Relaxed surfaces of La4N3S (R-3m)

Miller indices refer to the conventional cell with roughly a = 3.8 Å, c = 38.3 Å. A slab's termination, or an adsorbate's site, needn't be the most stable one. Unless it was free, the lattice is the bulk crystal's, which may come from another functional.

A (01-18) slab (16 La, 12 N and 4 S atoms), relaxed in r2SCAN:
32
Lattice="3.8116 0 0 0 15.5879 0 0 0 24.2667" pbc="T T F"
S 1.906 5.994 7.733
La 0 3.631 7.893
N 1.906 2.1 8.208
La 0 8.327 8.151
N 1.906 9.966 8.344
La 0 11.92 8.305
La 0 15.501 8.263
N 1.906 13.815 8.398
N 0 8.017 10.574
N 0 0.072 10.693
La 1.906 1.827 10.677
S 0 4.09 10.669
N 0 11.84 10.676
La 1.906 6.347 10.759
La 1.906 10.019 10.791
La 1.906 13.74 10.84
La 0 8.115 13.427
La 0 11.836 13.475
La 0 15.509 13.508
S 1.906 2.177 13.597
La 0 4.441 13.59
N 1.906 6.196 13.573
N 1.906 10.016 13.59
N 1.906 13.839 13.693
N 0 8.041 15.869
N 0 11.89 15.923
La 1.906 6.354 16.003
La 1.906 9.935 15.962
N 0 4.168 16.059
La 1.906 13.529 16.116
La 1.906 2.636 16.374
S 0 0.273 16.533

A (0 1 -1 11) slab (40 La, 30 N and 10 S atoms), relaxed in r2SCAN:
80
Lattice="3.8116 0 0 0 35.3265 0 0 0 27.6608" pbc="T T F"
La 1.906 1.816 8.028
La 0 19.725 8.263
N 0 0.665 8.388
La 1.906 5.553 8.475
N 0 4.071 8.559
N 1.906 21.472 8.558
La 0 23.239 8.585
S 0 7.863 8.719
S 1.906 25.484 8.751
La 1.906 10.087 9.485
La 0 27.686 9.532
N 0 11.617 9.96
N 1.906 29.288 9.98
La 1.906 13.62 10.157
La 0 31.198 10.159
La 0 34.788 10.334
N 0 19.174 10.504
N 0 15.333 10.569
La 1.906 17.114 10.607
N 1.906 32.977 10.585
La 0 3.123 10.828
N 1.906 1.509 10.926
La 1.906 20.912 10.985
S 1.906 5.436 11.306
S 0 23.147 11.371
La 0 7.702 11.804
N 1.906 9.356 11.788
La 1.906 25.333 11.834
N 0 27.064 11.861
La 0 11.367 12.359
La 1.906 28.949 12.384
N 1.906 13.11 12.511
N 0 30.847 12.532
La 1.906 32.628 12.9
La 0 15.022 12.954
N 1.906 16.922 13.123
La 1.906 0.913 13.319
La 0 18.623 13.359
N 0 34.582 13.445
S 0 3.177 13.83
S 1.906 20.84 13.83
N 0 7.099 14.216
La 1.906 5.441 14.342
La 0 23.057 14.302
N 1.906 24.759 14.538
La 0 26.658 14.707
La 1.906 9.052 14.761
N 0 10.833 15.129
N 1.906 28.57 15.149
La 1.906 12.731 15.276
La 0 30.313 15.302
N 0 14.616 15.8
La 1.906 16.347 15.827
N 1.906 32.325 15.873
La 0 33.978 15.856
S 0 18.533 16.29
S 1.906 0.918 16.355
N 1.906 4.845 16.735
La 1.906 20.768 16.676
La 0 3.23 16.832
N 1.906 8.703 17.075
La 1.906 24.566 17.054
N 0 26.347 17.092
N 0 22.507 17.156
La 0 6.892 17.327
La 0 10.482 17.502
La 1.906 28.06 17.504
N 1.906 12.392 17.681
N 0 30.064 17.7
La 0 13.994 18.129
La 1.906 31.593 18.176
S 1.906 16.196 18.91
S 0 33.817 18.941
N 0 2.282 19.102
La 0 18.441 19.076
N 1.906 20.208 19.103
La 1.906 0.8 19.186
N 0 5.689 19.273
La 0 21.955 19.398
La 1.906 4.538 19.633

A (01-15) slab (32 La, 24 N and 8 S atoms), relaxed in r2SCAN:
64
Lattice="7.6232 0 0 1.9058 13.9916 0 0 0 27.7802" pbc="T T F"
La 3.668 12.135 8.407
La 7.767 12.134 8.407
N 1.906 13.476 8.365
N 5.718 10.11 8.945
N 1.906 10.39 8.858
S 1.907 6.332 9.107
S 5.716 6.338 9.084
La 3.824 8.663 9.075
La 7.611 8.662 9.074
La 3.811 4.065 9.6
La 7.624 4.09 9.6
N 1.906 2.7 10.283
N 5.715 2.697 10.28
La 7.623 0.542 10.396
La 3.813 0.529 10.633
N 3.86 12.78 10.804
N 7.575 12.78 10.804
La 5.718 10.911 11.301
La 1.906 10.891 11.362
N 3.78 8.929 11.536
N 7.655 8.926 11.533
La 1.907 7.325 12.037
La 5.717 7.33 12.044
S 3.811 5.04 12.276
S 7.624 5.057 12.268
La 1.884 2.803 12.693
La 5.741 2.805 12.694
N 3.81 1.1 13.019
N 7.626 1.18 13.253
La 3.812 13.188 13.499
La 7.623 13.189 13.5
N 1.905 11.39 13.888
N 5.718 11.402 13.892
La 3.811 9.603 14.281
La 7.624 9.603 14.281
N 5.715 7.619 14.528
N 1.907 7.699 14.762
La 3.834 5.997 15.087
La 7.6 5.995 15.087
S 5.716 3.742 15.512
S 1.906 3.76 15.504
La 3.811 1.475 15.743
La 7.624 1.47 15.737
N 3.843 13.862 16.245
N 7.591 13.865 16.247
La 5.718 11.9 16.418
La 1.905 11.88 16.479
N 3.763 10.011 16.976
N 7.672 10.011 16.976
La 1.904 8.27 17.147
La 5.718 8.258 17.384
N 3.811 6.1 17.498
N 7.626 6.103 17.5
La 1.906 4.734 18.18
La 5.717 4.71 18.18
La 1.893 0.137 18.705
La 5.73 0.138 18.706
S 3.81 2.468 18.673
S 7.625 2.462 18.696
N 1.905 12.681 18.835
N 5.717 12.401 18.922
N 5.718 9.315 19.416
La 3.955 10.656 19.373
La 7.48 10.657 19.373
